Relaxed surfaces of Y2SiSe (I41/amd)

Miller indices refer to the conventional cell with roughly a = 5.8 Å, c = 11.7 Å. A slab's termination, or an adsorbate's site, needn't be the most stable one. Unless it was free, the lattice is the bulk crystal's, which may come from another functional.

A (001) slab (6 Se, 6 Si and 12 Y atoms), relaxed in r2SCAN:
24
Lattice="5.8105 0 0 0 5.8105 0 0 0 30.0645" pbc="T T F"
Se 2.905 1.453 7.624
Si 0 4.358 7.649
Y 0 1.453 7.787
Y 2.905 4.358 7.845
Se 0 1.453 10.639
Y 0 4.358 10.559
Y 2.905 1.453 10.695
Si 2.905 4.358 10.653
Y 2.905 4.358 13.505
Y 0 1.453 13.649
Si 2.905 1.453 13.554
Se 0 4.358 13.559
Y 2.905 1.453 16.415
Si 0 1.453 16.511
Se 2.905 4.358 16.506
Y 0 4.358 16.559
Y 0 1.453 19.369
Se 2.905 1.453 19.426
Si 0 4.358 19.411
Y 2.905 4.358 19.506
Y 0 4.358 22.219
Y 2.905 1.453 22.278
Se 0 1.453 22.441
Si 2.905 4.358 22.416

A (100) slab (8 Se, 8 Si and 16 Y atoms), relaxed in r2SCAN:
32
Lattice="5.8105 0 0 0 11.7116 0 0 0 24.0157" pbc="T T F"
Se 1.453 1.434 7.524
Se 4.358 10.277 7.524
Si 4.358 4.387 7.613
Si 1.453 7.324 7.613
Y 1.453 4.436 7.719
Y 4.358 7.276 7.719
Y 4.358 1.546 7.814
Y 1.453 10.165 7.814
Y 1.453 1.403 10.533
Y 4.358 4.329 10.521
Y 1.453 7.383 10.521
Y 4.358 10.309 10.533
Si 4.358 1.459 10.59
Se 1.453 4.389 10.575
Se 4.358 7.322 10.575
Si 1.453 10.252 10.59
Se 1.453 1.467 13.44
Si 4.358 4.396 13.425
Si 1.453 7.315 13.425
Se 4.358 10.245 13.44
Y 4.358 1.527 13.495
Y 1.453 4.453 13.483
Y 4.358 7.259 13.483
Y 1.453 10.184 13.495
Y 4.358 4.309 16.202
Y 1.453 7.402 16.202
Y 1.453 1.42 16.297
Y 4.358 10.292 16.297
Si 4.358 1.468 16.403
Si 1.453 10.243 16.403
Se 1.453 4.421 16.492
Se 4.358 7.29 16.492

A (101) slab (6 Se, 6 Si and 12 Y atoms), relaxed in r2SCAN:
24
Lattice="5.8105 0 0 -2.9052 6.5369 0 0 0 29.614" pbc="T T F"
Se 4.358 0.156 7.549
Y 1.453 0.166 7.877
Si 1.453 2.649 8.959
Y 4.358 2.597 9.063
Y 1.453 5.224 10.127
Si -1.453 5.237 10.221
Y 1.453 1.3 11.535
Se 4.358 1.343 11.589
Se 1.453 3.992 12.823
Y -1.453 4.032 12.893
Si 1.453 0.061 14.153
Y 4.358 0.1 14.197
Y 1.453 2.644 15.417
Si 4.358 2.683 15.461
Y -1.453 5.249 16.721
Se 1.453 5.289 16.791
Se 1.453 1.401 18.025
Y 4.358 1.444 18.079
Si -1.453 4.044 19.393
Y 1.453 4.057 19.487
Y 1.453 0.147 20.551
Si 4.358 0.095 20.655
Y 4.358 2.578 21.737
Se 1.453 2.589 22.065

A (301) slab (12 Se, 12 Si and 24 Y atoms), relaxed in r2SCAN:
48
Lattice="5.8105 0 0 -2.9052 17.806 0 0 0 26.2875" pbc="T T F"
Se 1.453 7.417 7.472
Y 4.358 7.548 7.769
Si -1.453 10.263 8.082
Y 1.453 10.239 8.181
Si 1.453 13.094 8.57
Y -1.453 13.041 8.671
Se -1.453 15.98 8.993
Y 1.453 15.822 9.265
Se 4.358 0.956 9.477
Y 1.453 0.992 9.79
Si 1.453 3.78 10.061
Y 4.358 3.8 10.176
Y 1.453 6.641 10.316
Si 4.358 6.688 10.419
Y -1.453 9.58 10.909
Se 1.453 9.632 10.972
Y 1.453 12.607 11.432
Se -1.453 12.538 11.478
Si 1.453 15.418 12.011
Y -1.453 15.48 11.971
Y 4.358 0.432 12.466
Si 1.453 0.483 12.525
Y 1.453 3.325 12.925
Se 4.358 3.374 12.994
Se 1.453 6.284 13.294
Y 4.358 6.333 13.363
Si -1.453 9.176 13.762
Y 1.453 9.226 13.821
Y -1.453 11.985 14.316
Si 1.453 12.047 14.277
Se -1.453 14.926 14.809
Y 1.453 14.857 14.856
Se 4.358 0.027 15.316
Y 1.453 0.079 15.378
Si 1.453 2.97 15.869
Y 4.358 3.018 15.972
Y 1.453 5.858 16.111
Si 4.358 5.878 16.226
Y 4.358 8.666 16.498
Se 1.453 8.702 16.811
Y 1.453 11.643 17.022
Se -1.453 11.484 17.295
Y -1.453 14.424 17.617
Si 1.453 14.371 17.718
Y 1.453 17.225 18.107
Si -1.453 17.202 18.206
Y 1.453 2.11 18.518
Se 4.358 2.242 18.815

A (305) slab (14 Se, 14 Si and 28 Y atoms), relaxed in r2SCAN:
56
Lattice="5.8105 0 0 -2.9052 22.7953 0 0 0 26.8679" pbc="T T F"
Se 1.453 5.786 7.571
Y 4.358 5.723 7.896
Si 1.453 1.386 8.051
Y 4.358 1.483 8.236
Se -1.453 12.149 9.057
Y 1.453 12.079 9.384
Si 4.358 7.891 9.516
Y 1.453 7.801 9.62
Y 1.453 3.733 9.706
Si 4.358 3.772 9.865
Se 1.453 22.498 10.335
Y -1.453 22.641 10.361
Se 1.453 18.442 10.553
Y -1.453 18.403 10.878
Si 1.453 14.238 11.009
Y -1.453 14.148 11.109
Y 4.358 10.137 11.232
Si 1.453 10.125 11.34
Y 4.358 6.008 11.702
Se 1.453 5.995 11.797
Se 1.453 2.012 12.159
Y 4.358 2.023 12.204
Y 1.453 20.634 12.47
Si -1.453 20.659 12.458
Y 1.453 16.48 12.719
Si -1.453 16.477 12.83
Y 1.453 12.356 13.208
Se -1.453 12.363 13.302
Se 4.358 8.35 13.566
Y 1.453 8.357 13.66
Si 4.358 4.236 14.038
Y 1.453 4.233 14.149
Y 1.453 0.079 14.398
Si 4.358 0.054 14.41
Y -1.453 18.69 14.664
Se 1.453 18.701 14.709
Se 1.453 14.718 15.071
Y -1.453 14.705 15.166
Si 1.453 10.588 15.528
Y 4.358 10.576 15.636
Y 4.358 6.565 15.759
Si 1.453 6.474 15.859
Y 4.358 2.31 15.99
Se 1.453 2.271 16.314
Y 1.453 20.867 16.507
Se -1.453 21.01 16.532
Si -1.453 16.941 17.003
Y 1.453 12.912 17.248
Y 1.453 16.98 17.162
Si -1.453 12.822 17.352
Y 1.453 8.633 17.484
Se 4.358 8.564 17.811
Y -1.453 19.229 18.632
Si 1.453 19.327 18.817
Y -1.453 14.99 18.972
Se 1.453 14.927 19.297

A (105) slab (10 Se, 10 Si and 20 Y atoms), relaxed in r2SCAN:
40
Lattice="5.8105 0 0 -2.9052 15.6621 0 0 0 25.6191" pbc="T T F"
Se 1.453 2.627 7.58
Y 4.358 2.526 7.861
Si -1.453 9.08 8.145
Y 1.453 9.084 8.344
Si 1.453 15.614 8.712
Y 1.453 0.052 8.854
Se 1.453 6.494 9.273
Y 4.358 6.61 9.412
Se -1.453 13.067 9.826
Y 1.453 13.076 10.016
Si 4.358 3.85 10.294
Y 1.453 3.855 10.313
Y -1.453 10.314 10.725
Si 1.453 10.331 10.866
Y 4.358 1.085 11.391
Se 1.453 1.143 11.496
Y 1.453 7.655 12.072
Se 4.358 7.662 12.053
Y -1.453 14.113 12.62
Si 1.453 14.128 12.618
Si 1.453 4.902 13.001
Y 4.358 4.918 13
Y 1.453 11.375 13.547
Se -1.453 11.369 13.566
Se 4.358 2.225 14.124
Y 1.453 2.284 14.228
Si 1.453 8.699 14.754
Y -1.453 8.717 14.894
Si -1.453 15.181 15.325
Y 1.453 15.176 15.306
Y 1.453 5.954 15.603
Se 4.358 5.964 15.793
Y -1.453 12.42 16.207
Se 1.453 12.537 16.347
Y 4.358 3.317 16.765
Si 1.453 3.416 16.907
Y 1.453 9.946 17.275
Si -1.453 9.95 17.474
Y 1.453 0.842 17.758
Se 4.358 0.742 18.039

A (102) slab (10 Se, 10 Si and 20 Y atoms), relaxed in r2SCAN:
40
Lattice="5.8105 0 0 0 16.4987 0 0 0 25.6114" pbc="T T F"
Se 4.358 11.533 7.574
Si 4.358 7.121 7.665
Y 1.453 7.2 7.862
Y 1.453 11.435 7.893
Y 4.358 9.301 9.528
Se 1.453 1.185 9.632
Si 1.453 9.33 9.694
Si 1.453 13.444 9.702
Se 1.453 5.242 9.793
Y 4.358 5.383 9.83
Y 4.358 13.342 9.795
Y 4.358 1.119 9.951
Y 1.453 15.533 11.603
Y 1.453 3.193 11.744
Si 4.358 3.219 11.734
Y 1.453 11.394 11.727
Si 4.358 15.518 11.714
Se 4.358 7.379 11.818
Se 4.358 11.371 11.816
Y 1.453 7.386 11.865
Y 4.358 1.056 13.746
Se 1.453 1.062 13.793
Se 1.453 13.569 13.795
Si 1.453 5.222 13.878
Y 4.358 5.249 13.867
Si 1.453 9.422 13.897
Y 4.358 13.546 13.885
Y 4.358 9.408 14.009
Y 1.453 7.323 15.661
Y 1.453 3.059 15.782
Se 4.358 3.2 15.819
Y 1.453 11.598 15.817
Si 4.358 11.496 15.909
Si 4.358 15.611 15.918
Se 4.358 7.257 15.98
Y 1.453 15.639 16.084
Y 4.358 1.242 17.75
Y 4.358 13.506 17.718
Si 1.453 1.321 17.946
Se 1.453 13.408 18.037
